Relaxed structures: InAs/In0.625Ga0.375As0.8125Sb0.1875 on In0.81Al0.19As(001)

Each layer is strained to the substrate's lattice, and an alloy is one quasirandom cell.

Bulk In0.625Ga0.375As0.8125Sb0.1875, strained in its (001) plane (13 As, 6 Ga, 10 In and 3 Sb atoms), relaxed in r2SCAN+rVV10:
32
Lattice="8.4938 0 0 0 8.4938 0 0 0 12.0159" pbc="T T T"
In 4.174 8.479 0.694
In 0.107 0.063 0.806
Ga 4.234 4.265 0.79
In 8.492 4.215 0.88
As 2.257 4.316 2.283
As 6.226 4.311 2.279
As 2.18 8.424 2.394
Sb 6.348 8.434 2.388
Ga 2.251 6.334 3.738
In 2.18 2.158 3.824
Ga 6.23 6.245 3.806
In 6.322 2.249 3.905
Sb 0.007 6.255 5.17
As 0.021 2.233 5.34
As 4.228 6.345 5.286
As 4.23 2.126 5.441
Ga 4.231 4.243 6.703
Ga 4.244 8.481 6.706
In 8.489 0.042 6.789
Ga 0.014 4.195 6.782
As 2.151 4.219 8.061
As 6.341 4.218 8.063
As 2.261 0.022 8.176
As 6.226 0.023 8.178
In 2.253 6.316 9.602
In 6.236 6.328 9.622
In 2.177 2.179 9.721
In 6.316 2.164 9.743
As 0.015 2.155 11.246
Sb 0.01 6.366 11.174
As 4.231 6.24 11.306
As 4.231 2.255 11.359

A superlattice of the two layers (43 As, 9 Ga, 39 In and 5 Sb atoms), relaxed in r2SCAN:
96
Lattice="8.4938 0 0 0 8.4938 0 0 0 36.5558" pbc="T T T"
In 8.491 0.023 0.781
In 4.217 4.301 0.81
In 4.246 8.428 0.761
In 0.029 4.208 0.88
As 6.352 4.256 2.348
As 2.127 8.473 2.326
As 6.363 8.476 2.323
As 2.143 4.256 2.406
In 2.144 2.097 3.89
In 6.348 2.114 3.871
In 2.116 6.387 3.918
In 6.375 6.372 3.896
As 4.251 2.113 5.448
As 8.488 2.116 5.406
As 4.252 6.373 5.442
As 8.487 6.372 5.449
In 8.491 0.008 6.974
In -0.001 4.234 6.969
In 4.247 4.247 6.982
In 4.25 8.488 6.989
As 2.118 4.246 8.523
As 6.375 4.246 8.522
As 2.119 8.492 8.519
As 6.375 8.492 8.519
In 2.121 2.119 10.062
In 6.374 2.117 10.057
In 2.119 6.373 10.068
In 6.377 6.375 10.063
As 4.251 2.116 11.592
As 8.491 2.106 11.606
As 4.251 6.38 11.603
As 8.491 6.389 11.618
In 4.264 4.241 13.121
In 8.48 4.242 13.12
In 0 0.008 13.19
In 4.248 0.009 13.154
As 2.124 4.235 14.623
As 2.143 0.018 14.722
As 6.353 0.018 14.729
As 6.374 4.236 14.68
In 2.133 2.176 16.235
In 2.148 6.326 16.182
In 6.35 6.355 16.225
In 6.362 2.148 16.278
As 0.022 6.355 17.696
As 0.021 2.153 17.798
As 4.227 2.256 17.828
As 4.23 6.262 17.78
In 0.103 8.454 19.242
In 4.168 8.492 19.193
In 0.005 4.304 19.324
Ga 4.237 4.28 19.262
As 2.254 4.337 20.743
As 6.237 4.335 20.734
As 2.158 8.408 20.86
Sb 6.36 8.419 20.851
Ga 2.257 6.335 22.214
In 2.159 2.161 22.265
In 6.341 2.254 22.339
Ga 6.223 6.247 22.282
Sb 0.007 6.256 23.633
As 0.019 2.235 23.8
As 4.228 6.349 23.758
As 4.232 2.13 23.863
Ga 4.245 0.002 25.156
In 8.488 0.044 25.248
Ga 0.016 4.196 25.238
Ga 4.234 4.236 25.151
As 2.156 4.217 26.512
As 6.341 4.216 26.512
As 2.264 0.024 26.629
As 6.223 0.025 26.632
In 2.255 6.314 28.052
In 6.231 6.326 28.07
In 2.176 2.18 28.171
In 6.315 2.167 28.191
Sb 0.007 6.37 29.62
As 0.013 2.157 29.686
As 4.232 2.261 29.804
As 4.231 6.233 29.76
In 4.178 8.483 31.142
In 0.103 0.072 31.264
In 8.491 4.213 31.333
Ga 4.237 4.26 31.269
As 2.243 4.302 32.75
As 6.241 4.295 32.753
As 2.183 8.431 32.836
Sb 6.343 8.441 32.842
Ga 2.231 6.34 34.169
In 2.17 2.143 34.301
Ga 6.248 6.247 34.251
In 6.327 2.235 34.395
Sb 0.013 6.309 35.632
As 4.22 6.338 35.67
As 0.026 2.159 35.83
As 4.221 2.14 35.915
